Relaxed structures from a DFT study of an adlayer of dmbd on Ru(0001)

They can include metastable forms and reference structures, such as a clean host or a free molecule. Learned potentials proposed many of the starting structures, and made any amorphous part.

A slab (C6H10Ru64), relaxed in rev-vdW-DF2 with the first 32 atoms held:
80
Lattice="10.8425 0 0 -5.4212 9.3898 0 0 0 25" pbc="T T F"
Ru 0 1.565 6
Ru 2.711 1.565 6
Ru 5.421 1.565 6
Ru 8.132 1.565 6
Ru -1.355 3.912 6
Ru 1.355 3.912 6
Ru 4.066 3.912 6
Ru 6.777 3.912 6
Ru -2.711 6.26 6
Ru 0 6.26 6
Ru 2.711 6.26 6
Ru 5.421 6.26 6
Ru -4.066 8.607 6
Ru -1.355 8.607 6
Ru 1.355 8.607 6
Ru 4.066 8.607 6
Ru 1.355 0.783 8.138
Ru 4.066 0.783 8.138
Ru 6.777 0.783 8.138
Ru 9.487 0.783 8.138
Ru 0 3.13 8.138
Ru 2.711 3.13 8.138
Ru 5.421 3.13 8.138
Ru 8.132 3.13 8.138
Ru -1.355 5.477 8.138
Ru 1.355 5.477 8.138
Ru 4.066 5.477 8.138
Ru 6.777 5.477 8.138
Ru -2.711 7.825 8.138
Ru 0 7.825 8.138
Ru 2.711 7.825 8.138
Ru 5.421 7.825 8.138
Ru 5.42 1.563 10.246
Ru 4.074 8.601 10.23
Ru 0.001 1.561 10.269
Ru 2.717 1.559 10.274
Ru 8.151 1.556 10.273
Ru -1.337 3.916 10.266
Ru 1.359 3.91 10.277
Ru 4.076 3.911 10.279
Ru 6.782 3.913 10.266
Ru 2.714 6.242 10.267
Ru -2.7 6.253 10.261
Ru 0.004 6.263 10.274
Ru 5.431 6.26 10.274
Ru -4.066 8.603 10.271
Ru -1.337 8.611 10.266
Ru 1.358 8.609 10.276
Ru 1.39 0.795 12.324
Ru 4.047 0.764 12.327
Ru 0.021 3.14 12.328
Ru 2.702 3.131 12.329
Ru 5.41 3.144 12.337
Ru 8.133 3.173 12.343
Ru 4.077 5.44 12.324
Ru -1.349 5.494 12.329
Ru 1.357 5.468 12.329
Ru 6.777 5.518 12.323
Ru -2.702 7.825 12.325
Ru -0.014 7.822 12.332
Ru 2.699 7.794 12.336
Ru 5.448 7.82 12.343
Ru 6.795 0.807 12.429
Ru 9.508 0.765 12.436
C 7.002 2.256 14.127
C 3.868 8.707 14.104
H 7.851 3.032 14.247
H 3.011 7.935 14.223
C 8.892 0.661 14.505
C 7.405 0.909 14.504
H 6.099 2.674 14.613
H 4.772 8.276 14.582
H 5.496 0.388 15.392
H -0.045 1.156 15.413
H -1.216 2.488 15.438
H 1.265 8.462 15.433
C 6.565 0.162 15.519
C 9.731 1.397 15.529
H 6.862 0.457 16.544
H 9.418 1.11 16.551

A slab (C6H10Ru64), relaxed in rev-vdW-DF2 with the first 32 atoms held:
80
Lattice="10.8425 0 0 -5.4212 9.3898 0 0 0 25" pbc="T T F"
Ru 0 1.565 6
Ru 2.711 1.565 6
Ru 5.421 1.565 6
Ru 8.132 1.565 6
Ru -1.355 3.912 6
Ru 1.355 3.912 6
Ru 4.066 3.912 6
Ru 6.777 3.912 6
Ru -2.711 6.26 6
Ru 0 6.26 6
Ru 2.711 6.26 6
Ru 5.421 6.26 6
Ru -4.066 8.607 6
Ru -1.355 8.607 6
Ru 1.355 8.607 6
Ru 4.066 8.607 6
Ru 1.355 0.783 8.138
Ru 4.066 0.783 8.138
Ru 6.777 0.783 8.138
Ru 9.487 0.783 8.138
Ru 0 3.13 8.138
Ru 2.711 3.13 8.138
Ru 5.421 3.13 8.138
Ru 8.132 3.13 8.138
Ru -1.355 5.477 8.138
Ru 1.355 5.477 8.138
Ru 4.066 5.477 8.138
Ru 6.777 5.477 8.138
Ru -2.711 7.825 8.138
Ru 0 7.825 8.138
Ru 2.711 7.825 8.138
Ru 5.421 7.825 8.138
Ru -2.708 6.261 10.223
Ru 0.015 1.565 10.275
Ru 2.723 1.562 10.274
Ru 5.431 1.559 10.265
Ru 8.139 1.563 10.278
Ru -1.348 3.917 10.271
Ru 1.367 3.907 10.276
Ru 4.075 3.908 10.262
Ru 6.785 3.914 10.27
Ru 0.004 6.248 10.266
Ru 2.724 6.257 10.269
Ru 5.431 6.252 10.273
Ru -4.07 8.617 10.263
Ru -1.34 8.597 10.275
Ru 1.356 8.601 10.275
Ru 4.076 8.601 10.272
Ru 1.363 0.789 12.328
Ru 4.062 0.799 12.322
Ru 6.803 0.803 12.326
Ru 9.495 0.787 12.329
Ru 0.005 3.106 12.324
Ru 2.729 3.123 12.329
Ru 5.42 3.128 12.331
Ru 8.136 3.102 12.325
Ru 1.395 5.455 12.334
Ru 4.095 5.472 12.321
Ru 6.769 5.462 12.348
Ru -2.732 7.845 12.327
Ru 2.751 7.836 12.315
Ru 5.396 7.836 12.323
Ru -1.344 5.476 12.41
Ru 0.034 7.853 12.446
C -2.527 6.37 14.089
H -2.719 7.49 14.26
H 1.56 5.341 14.531
H 7.446 5.826 14.523
C -1.218 5.886 14.528
C -0.082 6.835 14.577
C -0.228 8.255 14.6
H -1.197 8.708 14.825
H 2.039 7.006 15.007
H 0.62 8.825 14.992
C 1.229 6.268 15.07
H -2.056 4.033 15.255
H -0.286 4.065 15.3
C -1.186 4.68 15.444
H 1.132 5.944 16.123
H -1.216 5.001 16.503

A slab (C6H10Ru64), relaxed in rev-vdW-DF2 with the first 32 atoms held:
80
Lattice="10.8425 0 0 -5.4212 9.3898 0 0 0 25" pbc="T T F"
Ru 0 1.565 6
Ru 2.711 1.565 6
Ru 5.421 1.565 6
Ru 8.132 1.565 6
Ru -1.355 3.912 6
Ru 1.355 3.912 6
Ru 4.066 3.912 6
Ru 6.777 3.912 6
Ru -2.711 6.26 6
Ru 0 6.26 6
Ru 2.711 6.26 6
Ru 5.421 6.26 6
Ru -4.066 8.607 6
Ru -1.355 8.607 6
Ru 1.355 8.607 6
Ru 4.066 8.607 6
Ru 1.355 0.783 8.138
Ru 4.066 0.783 8.138
Ru 6.777 0.783 8.138
Ru 9.487 0.783 8.138
Ru 0 3.13 8.138
Ru 2.711 3.13 8.138
Ru 5.421 3.13 8.138
Ru 8.132 3.13 8.138
Ru -1.355 5.477 8.138
Ru 1.355 5.477 8.138
Ru 4.066 5.477 8.138
Ru 6.777 5.477 8.138
Ru -2.711 7.825 8.138
Ru 0 7.825 8.138
Ru 2.711 7.825 8.138
Ru 5.421 7.825 8.138
Ru 0.008 1.562 10.265
Ru 2.712 1.556 10.265
Ru 5.427 1.561 10.264
Ru 8.131 1.566 10.263
Ru -1.35 3.901 10.275
Ru 1.354 3.909 10.263
Ru 4.072 3.913 10.26
Ru 6.78 3.909 10.268
Ru -2.698 6.26 10.282
Ru 0.007 6.252 10.278
Ru 2.731 6.252 10.273
Ru 5.427 6.252 10.264
Ru -4.061 8.601 10.267
Ru -1.35 8.601 10.277
Ru 1.365 8.604 10.274
Ru 4.077 8.598 10.262
Ru 1.32 0.75 12.329
Ru 4.054 0.758 12.349
Ru 6.809 0.76 12.322
Ru 9.488 0.78 12.327
Ru -0.005 3.128 12.331
Ru 2.679 3.086 12.338
Ru 8.16 3.111 12.323
Ru -1.335 5.467 12.33
Ru 1.336 5.487 12.32
Ru 6.816 5.49 12.342
Ru -2.697 7.844 12.325
Ru 0.011 7.809 12.329
Ru 2.705 7.843 12.323
Ru 5.424 7.858 12.318
Ru 5.415 3.112 12.394
Ru 4.045 5.494 12.411
C 4.065 2.474 14.112
H 3.034 2.909 14.319
H 7.184 5.388 14.409
H 4.075 1.441 14.529
C 5.203 3.3 14.527
C 5.047 4.757 14.583
C 3.783 5.425 14.589
H 2.881 4.862 14.845
C 6.247 5.559 15.018
H 3.782 6.444 14.983
H 6.034 6.635 15.037
H 6.349 1.575 15.14
H 7.268 3.087 15.219
C 6.272 2.647 15.378
H 6.57 5.248 16.029
H 6.02 2.744 16.452

A slab (C6H10Ru64), relaxed in rev-vdW-DF2 with the first 32 atoms held:
80
Lattice="10.8425 0 0 -5.4212 9.3898 0 0 0 25" pbc="T T F"
Ru 0 1.565 6
Ru 2.711 1.565 6
Ru 5.421 1.565 6
Ru 8.132 1.565 6
Ru -1.355 3.912 6
Ru 1.355 3.912 6
Ru 4.066 3.912 6
Ru 6.777 3.912 6
Ru -2.711 6.26 6
Ru 0 6.26 6
Ru 2.711 6.26 6
Ru 5.421 6.26 6
Ru -4.066 8.607 6
Ru -1.355 8.607 6
Ru 1.355 8.607 6
Ru 4.066 8.607 6
Ru 1.355 0.783 8.138
Ru 4.066 0.783 8.138
Ru 6.777 0.783 8.138
Ru 9.487 0.783 8.138
Ru 0 3.13 8.138
Ru 2.711 3.13 8.138
Ru 5.421 3.13 8.138
Ru 8.132 3.13 8.138
Ru -1.355 5.477 8.138
Ru 1.355 5.477 8.138
Ru 4.066 5.477 8.138
Ru 6.777 5.477 8.138
Ru -2.711 7.825 8.138
Ru 0 7.825 8.138
Ru 2.711 7.825 8.138
Ru 5.421 7.825 8.138
Ru 0.013 1.561 10.257
Ru 2.718 1.559 10.274
Ru 5.429 1.556 10.273
Ru 8.143 1.561 10.261
Ru -1.351 3.905 10.269
Ru 1.371 3.912 10.269
Ru 4.069 3.905 10.277
Ru 6.796 3.906 10.28
Ru -2.701 6.251 10.267
Ru 0.003 6.252 10.263
Ru 2.715 6.257 10.27
Ru 5.431 6.257 10.284
Ru -4.058 8.608 10.27
Ru -1.35 8.604 10.265
Ru 1.365 8.605 10.263
Ru 4.075 8.604 10.267
Ru 1.385 0.76 12.347
Ru 4.067 0.782 12.33
Ru 6.743 0.751 12.316
Ru 2.744 3.133 12.328
Ru 5.405 3.128 12.323
Ru 0.039 3.164 12.349
Ru -1.356 5.517 12.32
Ru 1.37 5.5 12.32
Ru 4.063 5.461 12.331
Ru 6.777 5.493 12.327
Ru -2.687 7.806 12.329
Ru -0.004 7.816 12.327
Ru 2.683 7.788 12.318
Ru 5.44 7.802 12.345
Ru 9.48 0.735 12.401
Ru 8.109 3.128 12.402
H 0.634 3.087 14.149
C 10.692 0.189 14.204
H 0.799 0.745 14.428
C 9.416 0.839 14.521
C 9.321 2.304 14.511
C 8.057 2.983 14.596
H 5.36 8.542 14.586
C -0.296 3.11 14.846
H 7.176 2.405 14.886
H 8.07 3.991 15.02
H -0.531 4.162 15.042
H 3.061 8.348 15.04
H 7.354 0.324 15.054
C 8.39 0.031 15.283
H 0.199 2.674 15.734
H 8.543 0.151 16.373

A slab (C12H20Ru64), relaxed in rev-vdW-DF2 with the first 32 atoms held:
96
Lattice="10.8425 0 0 -5.4212 9.3898 0 0 0 25" pbc="T T F"
Ru 0 1.565 6
Ru 2.711 1.565 6
Ru 5.421 1.565 6
Ru 8.132 1.565 6
Ru -1.355 3.912 6
Ru 1.355 3.912 6
Ru 4.066 3.912 6
Ru 6.777 3.912 6
Ru -2.711 6.26 6
Ru 0 6.26 6
Ru 2.711 6.26 6
Ru 5.421 6.26 6
Ru -4.066 8.607 6
Ru -1.355 8.607 6
Ru 1.355 8.607 6
Ru 4.066 8.607 6
Ru 1.355 0.783 8.138
Ru 4.066 0.783 8.138
Ru 6.777 0.783 8.138
Ru 9.487 0.783 8.138
Ru 0 3.13 8.138
Ru 2.711 3.13 8.138
Ru 5.421 3.13 8.138
Ru 8.132 3.13 8.138
Ru -1.355 5.477 8.138
Ru 1.355 5.477 8.138
Ru 4.066 5.477 8.138
Ru 6.777 5.477 8.138
Ru -2.711 7.825 8.138
Ru 0 7.825 8.138
Ru 2.711 7.825 8.138
Ru 5.421 7.825 8.138
Ru 0.009 1.546 10.22
Ru 2.708 6.258 10.231
Ru 2.712 1.56 10.274
Ru 5.433 1.563 10.274
Ru 8.143 1.575 10.277
Ru -1.345 3.914 10.262
Ru 1.357 3.907 10.27
Ru 4.07 3.911 10.276
Ru 6.792 3.89 10.283
Ru -2.699 6.258 10.265
Ru 0.011 6.255 10.272
Ru 5.412 6.253 10.279
Ru -4.058 8.61 10.257
Ru -1.349 8.599 10.274
Ru 1.35 8.62 10.272
Ru 4.077 8.585 10.271
Ru 1.385 0.794 12.344
Ru 4.08 0.793 12.326
Ru 6.77 0.773 12.319
Ru 9.485 0.753 12.306
Ru 2.739 3.107 12.317
Ru 5.395 3.097 12.318
Ru -1.318 5.513 12.316
Ru 1.353 5.468 12.333
Ru 6.803 5.476 12.312
Ru -2.689 7.84 12.321
Ru -0.033 7.841 12.32
Ru 2.694 7.848 12.333
Ru 0 3.142 12.412
Ru 4.037 5.457 12.427
Ru 8.117 3.136 12.461
Ru 5.434 7.769 12.462
C -0.119 1.589 13.992
C 2.857 6.359 14.075
C 6.53 6.863 14.132
H 9.848 0.862 14.19
H 6.752 5.729 14.19
H 2.635 7.487 14.226
H 0.812 1.081 14.374
H 2.015 5.8 14.535
C 4.214 5.993 14.486
C 5.168 7.157 14.543
C 7.979 2.633 14.613
C -0.319 2.925 14.552
H -3.489 7.402 14.636
C -1.688 3.438 14.696
H 8.043 1.548 14.751
H -1.242 5.59 14.886
H 7.072 3.062 15.047
H 1.731 3.045 15.196
H 3.727 4.056 15.34
C -1.805 4.779 15.388
C 0.746 3.426 15.501
H 0.799 4.521 15.538
H 5.429 4.514 15.512
C 4.4 4.905 15.525
H -2.851 5.085 15.485
H 3.959 8.602 15.649
C 4.949 8.122 15.69
H -5.126 8.907 15.721
H -1.396 4.69 16.41
H 0.54 3.068 16.53
H 4.201 5.294 16.542
H 5.004 7.571 16.647

A slab (C12H20Ru64), relaxed in rev-vdW-DF2 with the first 32 atoms held:
96
Lattice="10.8425 0 0 -5.4212 9.3898 0 0 0 25" pbc="T T F"
Ru 0 1.565 6
Ru 2.711 1.565 6
Ru 5.421 1.565 6
Ru 8.132 1.565 6
Ru -1.355 3.912 6
Ru 1.355 3.912 6
Ru 4.066 3.912 6
Ru 6.777 3.912 6
Ru -2.711 6.26 6
Ru 0 6.26 6
Ru 2.711 6.26 6
Ru 5.421 6.26 6
Ru -4.066 8.607 6
Ru -1.355 8.607 6
Ru 1.355 8.607 6
Ru 4.066 8.607 6
Ru 1.355 0.783 8.138
Ru 4.066 0.783 8.138
Ru 6.777 0.783 8.138
Ru 9.487 0.783 8.138
Ru 0 3.13 8.138
Ru 2.711 3.13 8.138
Ru 5.421 3.13 8.138
Ru 8.132 3.13 8.138
Ru -1.355 5.477 8.138
Ru 1.355 5.477 8.138
Ru 4.066 5.477 8.138
Ru 6.777 5.477 8.138
Ru -2.711 7.825 8.138
Ru 0 7.825 8.138
Ru 2.711 7.825 8.138
Ru 5.421 7.825 8.138
Ru 0.006 1.561 10.234
Ru 6.783 3.909 10.241
Ru 2.716 6.255 10.234
Ru -1.348 8.603 10.242
Ru 2.714 1.563 10.285
Ru 5.435 1.579 10.261
Ru 8.145 1.582 10.269
Ru -1.337 3.906 10.28
Ru 1.357 3.888 10.27
Ru 4.078 3.911 10.279
Ru -2.697 6.274 10.261
Ru 0.014 6.277 10.27
Ru 5.425 6.258 10.285
Ru -4.054 8.606 10.279
Ru 1.373 8.601 10.28
Ru 4.067 8.583 10.269
Ru 1.371 0.778 12.34
Ru 4.065 0.801 12.323
Ru 6.771 0.831 12.324
Ru 9.483 0.764 12.312
Ru 2.754 3.1 12.318
Ru 5.406 3.16 12.319
Ru -1.36 5.526 12.325
Ru 1.351 5.459 12.313
Ru 4.081 5.473 12.34
Ru 6.776 5.496 12.323
Ru 5.465 7.795 12.318
Ru -2.725 7.855 12.319
Ru 0.028 3.109 12.449
Ru 2.74 7.804 12.447
Ru 8.157 3.167 12.451
Ru 0.026 7.861 12.453
C -0.244 1.609 14.065
C -2.414 4.641 14.114
C 2.472 6.303 14.064
C 0.3 9.334 14.115
H 6.6 0.692 14.215
H 9.709 0.862 14.179
H -1.534 5.387 14.217
H 1.582 5.558 14.181
H 0.642 1.132 14.543
C -0.585 2.953 14.524
C 8.784 3.289 14.527
H 3.358 5.826 14.54
C 2.133 7.649 14.522
C 0.66 7.984 14.529
H 4.839 0.397 14.608
H 7.546 5.095 14.606
H 6.862 2.932 15.464
H 1.337 3.279 15.473
H -1.261 7.605 15.464
H 4.056 7.955 15.473
C 7.926 2.703 15.629
C 0.272 3.497 15.648
C -0.193 7.396 15.634
C 2.994 8.195 15.641
H 8.033 1.616 15.705
H -0.066 6.312 15.722
H 2.904 9.282 15.742
H 0.159 4.58 15.768
H -0.021 3.031 16.608
H 8.222 3.132 16.606
H 0.091 7.84 16.607
H 2.689 7.75 16.607

A slab (C12H20Ru64), relaxed in rev-vdW-DF2 with the first 32 atoms held:
96
Lattice="10.8425 0 0 -5.4212 9.3898 0 0 0 25" pbc="T T F"
Ru 0 1.565 6
Ru 2.711 1.565 6
Ru 5.421 1.565 6
Ru 8.132 1.565 6
Ru -1.355 3.912 6
Ru 1.355 3.912 6
Ru 4.066 3.912 6
Ru 6.777 3.912 6
Ru -2.711 6.26 6
Ru 0 6.26 6
Ru 2.711 6.26 6
Ru 5.421 6.26 6
Ru -4.066 8.607 6
Ru -1.355 8.607 6
Ru 1.355 8.607 6
Ru 4.066 8.607 6
Ru 1.355 0.783 8.138
Ru 4.066 0.783 8.138
Ru 6.777 0.783 8.138
Ru 9.487 0.783 8.138
Ru 0 3.13 8.138
Ru 2.711 3.13 8.138
Ru 5.421 3.13 8.138
Ru 8.132 3.13 8.138
Ru -1.355 5.477 8.138
Ru 1.355 5.477 8.138
Ru 4.066 5.477 8.138
Ru 6.777 5.477 8.138
Ru -2.711 7.825 8.138
Ru 0 7.825 8.138
Ru 2.711 7.825 8.138
Ru 5.421 7.825 8.138
Ru -2.702 6.264 10.227
Ru 4.075 8.6 10.227
Ru 0.001 1.558 10.284
Ru 2.726 1.562 10.255
Ru 5.431 1.558 10.27
Ru 8.142 1.562 10.281
Ru -1.364 3.923 10.275
Ru 1.369 3.913 10.272
Ru 4.068 3.912 10.273
Ru 6.79 3.919 10.279
Ru -0.001 6.248 10.262
Ru 5.431 6.235 10.269
Ru 2.72 6.261 10.268
Ru -4.071 8.631 10.271
Ru -1.341 8.609 10.265
Ru 1.36 8.6 10.277
Ru 4.078 0.789 12.315
Ru 6.767 0.817 12.316
Ru 2.742 3.146 12.328
Ru 5.437 3.135 12.327
Ru 8.112 3.115 12.325
Ru 0.015 3.16 12.328
Ru 4.072 5.436 12.315
Ru 1.395 5.499 12.312
Ru 6.766 5.457 12.341
Ru 2.719 7.821 12.32
Ru 5.419 7.808 12.317
Ru -2.712 7.862 12.299
Ru 9.466 0.77 12.437
Ru -1.36 5.485 12.436
Ru 1.345 0.813 12.47
Ru 0.037 7.848 12.464
C -2.574 6.466 14.046
C 1.069 2.244 14.144
C 4.262 8.667 14.051
H 0.197 3.001 14.221
H -2.755 7.602 14.185
H 5.137 7.906 14.189
C 10.032 0.621 14.505
C 0.669 0.903 14.542
H 7.38 5.952 14.482
H 3.366 8.209 14.52
H 1.953 2.681 14.644
C -1.293 5.993 14.563
C -0.139 6.916 14.616
C -0.261 8.341 14.586
H 1.442 5.388 14.782
H -1.228 8.815 14.777
H 0.581 8.911 14.992
C 1.111 6.34 15.247
H 1.946 7.045 15.187
H 8.102 1.038 15.4
H -2.224 4.241 15.389
C 1.453 0.231 15.649
H 2.526 0.459 15.575
C 9.169 1.23 15.589
C -1.378 4.906 15.609
H -4.095 8.527 15.644
H 9.305 2.315 15.653
H -0.467 4.299 15.679
H 0.925 6.127 16.317
H 1.1 0.595 16.633
H 9.431 0.799 16.576
H -1.548 5.361 16.606

A slab (C12H20Ru64), relaxed in rev-vdW-DF2 with the first 32 atoms held:
96
Lattice="10.8425 0 0 -5.4212 9.3898 0 0 0 25" pbc="T T F"
Ru 0 1.565 6
Ru 2.711 1.565 6
Ru 5.421 1.565 6
Ru 8.132 1.565 6
Ru -1.355 3.912 6
Ru 1.355 3.912 6
Ru 4.066 3.912 6
Ru 6.777 3.912 6
Ru -2.711 6.26 6
Ru 0 6.26 6
Ru 2.711 6.26 6
Ru 5.421 6.26 6
Ru -4.066 8.607 6
Ru -1.355 8.607 6
Ru 1.355 8.607 6
Ru 4.066 8.607 6
Ru 1.355 0.783 8.138
Ru 4.066 0.783 8.138
Ru 6.777 0.783 8.138
Ru 9.487 0.783 8.138
Ru 0 3.13 8.138
Ru 2.711 3.13 8.138
Ru 5.421 3.13 8.138
Ru 8.132 3.13 8.138
Ru -1.355 5.477 8.138
Ru 1.355 5.477 8.138
Ru 4.066 5.477 8.138
Ru 6.777 5.477 8.138
Ru -2.711 7.825 8.138
Ru 0 7.825 8.138
Ru 2.711 7.825 8.138
Ru 5.421 7.825 8.138
Ru 4.062 3.91 10.231
Ru -4.056 8.587 10.218
Ru 8.142 1.546 10.261
Ru 0.011 1.551 10.283
Ru 2.721 1.561 10.263
Ru 5.428 1.564 10.272
Ru -1.34 3.911 10.261
Ru 1.367 3.909 10.278
Ru 6.763 3.909 10.282
Ru 0.01 6.247 10.271
Ru 5.43 6.241 10.269
Ru -2.698 6.26 10.259
Ru 2.704 6.272 10.274
Ru -1.346 8.606 10.268
Ru 1.379 8.612 10.277
Ru 4.069 8.615 10.276
Ru 6.775 0.747 12.325
Ru 4.115 0.763 12.313
Ru 2.713 3.117 12.333
Ru 8.13 3.126 12.282
Ru -1.331 5.507 12.316
Ru 1.331 5.511 12.32
Ru 4.05 5.5 12.331
Ru -2.654 7.822 12.338
Ru 0.019 7.832 12.323
Ru 2.702 7.829 12.333
Ru 5.407 7.801 12.309
Ru 1.397 0.765 12.393
Ru 0.023 3.136 12.356
Ru 5.39 3.114 12.426
Ru 9.54 0.819 12.526
Ru 6.788 5.422 12.461
C -4.086 8.572 13.948
C 4.174 3.993 14.071
H 5.888 7.82 14.132
H 8.027 3.5 14.201
C 7.823 4.605 14.183
H 3.924 5.114 14.222
C -0.899 2.071 14.307
H -0.067 2.86 14.311
H -3.136 8.094 14.345
C 1.007 0.497 14.482
H 3.34 3.411 14.524
C 5.537 3.661 14.487
C 10.375 0.733 14.578
C 6.451 4.859 14.56
H -2.206 5.155 14.688
H 9.106 2.423 14.91
H 2.949 0.915 15.335
H 5.07 1.721 15.339
H 4.251 8.236 15.424
H 8.511 0.174 15.537
C 1.887 1.115 15.543
H 6.777 2.169 15.473
C 5.75 2.567 15.514
H 1.744 2.205 15.601
H 5.158 6.257 15.632
C 4.161 9.318 15.589
C 6.164 5.817 15.695
H 6.899 6.632 15.75
H 1.645 0.695 16.539
H 5.578 2.951 16.538
H 9.943 0.148 16.613
H 6.218 5.267 16.654

A slab (C18H30Ru64), relaxed in rev-vdW-DF2 with the first 32 atoms held:
112
Lattice="10.8425 0 0 -5.4212 9.3898 0 0 0 25" pbc="T T F"
Ru 0 1.565 6
Ru 2.711 1.565 6
Ru 5.421 1.565 6
Ru 8.132 1.565 6
Ru -1.355 3.912 6
Ru 1.355 3.912 6
Ru 4.066 3.912 6
Ru 6.777 3.912 6
Ru -2.711 6.26 6
Ru 0 6.26 6
Ru 2.711 6.26 6
Ru 5.421 6.26 6
Ru -4.066 8.607 6
Ru -1.355 8.607 6
Ru 1.355 8.607 6
Ru 4.066 8.607 6
Ru 1.355 0.783 8.138
Ru 4.066 0.783 8.138
Ru 6.777 0.783 8.138
Ru 9.487 0.783 8.138
Ru 0 3.13 8.138
Ru 2.711 3.13 8.138
Ru 5.421 3.13 8.138
Ru 8.132 3.13 8.138
Ru -1.355 5.477 8.138
Ru 1.355 5.477 8.138
Ru 4.066 5.477 8.138
Ru 6.777 5.477 8.138
Ru -2.711 7.825 8.138
Ru 0 7.825 8.138
Ru 2.711 7.825 8.138
Ru 5.421 7.825 8.138
Ru 4.055 3.914 10.227
Ru -4.058 8.581 10.224
Ru 1.377 8.616 10.227
Ru 0.006 1.548 10.289
Ru 2.719 1.557 10.264
Ru 5.42 1.565 10.265
Ru 8.139 1.558 10.271
Ru -1.346 3.91 10.257
Ru 1.362 3.912 10.271
Ru 6.761 3.916 10.289
Ru 5.43 6.24 10.266
Ru -2.706 6.26 10.268
Ru 0.022 6.266 10.295
Ru 2.698 6.267 10.269
Ru -1.345 8.607 10.267
Ru 4.082 8.615 10.27
Ru 4.071 0.78 12.301
Ru 6.766 0.8 12.323
Ru 0.025 3.118 12.293
Ru 2.705 3.112 12.323
Ru 8.115 3.122 12.287
Ru -1.363 5.502 12.29
Ru 4.052 5.492 12.306
Ru -2.686 7.825 12.325
Ru 2.736 7.83 12.314
Ru 5.414 7.802 12.311
Ru 1.386 0.77 12.408
Ru 5.394 3.107 12.423
Ru 0.001 7.851 12.419
Ru 9.544 0.82 12.52
Ru 6.779 5.418 12.512
Ru 1.303 5.496 12.531
C 4.099 3.945 14.008
C -4.09 8.607 13.988
C 1.368 8.581 13.994
H 3.861 5.063 14.163
H 5.9 7.848 14.161
H 2.462 8.248 14.159
H -0.368 2.81 14.332
H 8.056 3.635 14.327
C 7.697 4.684 14.334
H 6.699 0.233 14.405
C -1.09 1.966 14.352
H 3.242 3.36 14.43
C 0.3 5.071 14.418
H -0.794 5.199 14.406
H -3.149 8.149 14.4
C 0.957 0.544 14.484
C 5.443 3.622 14.493
C 0.428 7.574 14.495
C 10.314 0.684 14.619
C 6.304 4.845 14.608
C 1.085 6.236 14.637
H 8.856 2.221 14.924
H -2.468 5.339 14.888
H 0.607 4.176 14.966
H 2.873 1.117 15.311
H -1.03 8.931 15.344
H 4.989 1.689 15.356
C 1.803 1.207 15.548
H 3.002 6.816 15.511
H 6.664 2.227 15.624
H 1.566 2.279 15.639
C 5.617 2.566 15.563
H 4.912 6.208 15.595
H -1.387 7.211 15.631
C -0.576 7.954 15.561
H 4.439 8.185 15.616
C 5.925 5.806 15.714
C 2.154 6.151 15.706
C 4.258 9.26 15.725
H 8.596 0.04 15.797
H 2.536 5.127 15.829
H 6.629 6.646 15.794
H 1.629 0.744 16.539
H 5.34 2.962 16.56
H -0.093 8.011 16.557
H 10.122 0.176 16.693
H 5.948 5.268 16.682
H 1.715 6.456 16.675

A slab (C18H30Ru64), relaxed in rev-vdW-DF2 with the first 32 atoms held:
112
Lattice="10.8425 0 0 -5.4212 9.3898 0 0 0 25" pbc="T T F"
Ru 0 1.565 6
Ru 2.711 1.565 6
Ru 5.421 1.565 6
Ru 8.132 1.565 6
Ru -1.355 3.912 6
Ru 1.355 3.912 6
Ru 4.066 3.912 6
Ru 6.777 3.912 6
Ru -2.711 6.26 6
Ru 0 6.26 6
Ru 2.711 6.26 6
Ru 5.421 6.26 6
Ru -4.066 8.607 6
Ru -1.355 8.607 6
Ru 1.355 8.607 6
Ru 4.066 8.607 6
Ru 1.355 0.783 8.138
Ru 4.066 0.783 8.138
Ru 6.777 0.783 8.138
Ru 9.487 0.783 8.138
Ru 0 3.13 8.138
Ru 2.711 3.13 8.138
Ru 5.421 3.13 8.138
Ru 8.132 3.13 8.138
Ru -1.355 5.477 8.138
Ru 1.355 5.477 8.138
Ru 4.066 5.477 8.138
Ru 6.777 5.477 8.138
Ru -2.711 7.825 8.138
Ru 0 7.825 8.138
Ru 2.711 7.825 8.138
Ru 5.421 7.825 8.138
Ru 4.068 3.912 10.23
Ru -2.699 6.26 10.245
Ru -4.068 8.584 10.216
Ru 8.145 1.548 10.271
Ru 0.005 1.552 10.285
Ru 2.726 1.562 10.28
Ru 5.433 1.569 10.273
Ru -1.348 3.913 10.256
Ru 1.372 3.925 10.28
Ru 6.756 3.909 10.278
Ru 5.431 6.245 10.265
Ru 0.009 6.258 10.272
Ru 2.697 6.278 10.28
Ru -1.342 8.607 10.269
Ru 1.379 8.613 10.266
Ru 4.072 8.63 10.293
Ru 4.102 0.791 12.316
Ru 6.782 0.779 12.336
Ru 0.016 3.133 12.317
Ru 2.726 3.121 12.315
Ru 8.121 3.127 12.279
Ru -1.387 5.487 12.291
Ru 4.068 5.482 12.3
Ru -2.713 7.815 12.305
Ru 2.753 7.839 12.347
Ru 5.409 7.814 12.314
Ru 1.391 0.774 12.38
Ru 1.317 5.468 12.406
Ru -0.053 7.829 12.418
Ru 5.384 3.126 12.47
Ru 6.784 5.437 12.46
Ru 9.554 0.844 12.597
C -4.096 8.63 13.949
C 4.207 4.021 14.097
C 7.845 4.572 14.147
C 0.185 9.166 14.142
H 0.103 2.93 14.211
H 7.965 3.451 14.192
H 3.975 5.143 14.189
H 5.85 7.93 14.171
H 6.594 0.296 14.341
C -0.787 2.196 14.269
H -3.16 8.105 14.301
H 2.993 8.283 14.273
H 4.789 0.41 14.53
C 1.082 0.585 14.47
C 5.564 3.716 14.536
C 6.488 4.907 14.542
C 1.213 6.873 14.458
C 0.044 7.761 14.539
C -0.372 0.877 14.649
H 3.372 3.46 14.564
C 1.058 5.45 14.575
H -2.153 5.063 14.656
H 0.067 5.074 14.842
H 9.276 2.635 14.895
C 2.51 7.471 14.913
H 1.865 4.907 15.077
H 3.274 6.712 15.11
H 3.057 1.069 15.226
C 2.003 1.187 15.508
H 1.806 2.265 15.625
H 6.763 2.26 15.631
H -1.404 6.461 15.568
C -0.96 7.461 15.63
H -1.77 8.2 15.648
H 5.011 1.957 15.698
C 5.774 2.745 15.679
C 6.273 5.882 15.681
H 5.272 6.337 15.654
H -3.827 6.689 15.687
H 2.316 8.028 15.847
C 9.848 0.31 15.907
H 8.773 0.531 15.968
H 4.576 8.614 16.002
H 1.855 0.714 16.498
H 5.714 3.276 16.647
H 6.363 5.352 16.648
H -0.444 7.522 16.609
H 10.329 0.779 16.786
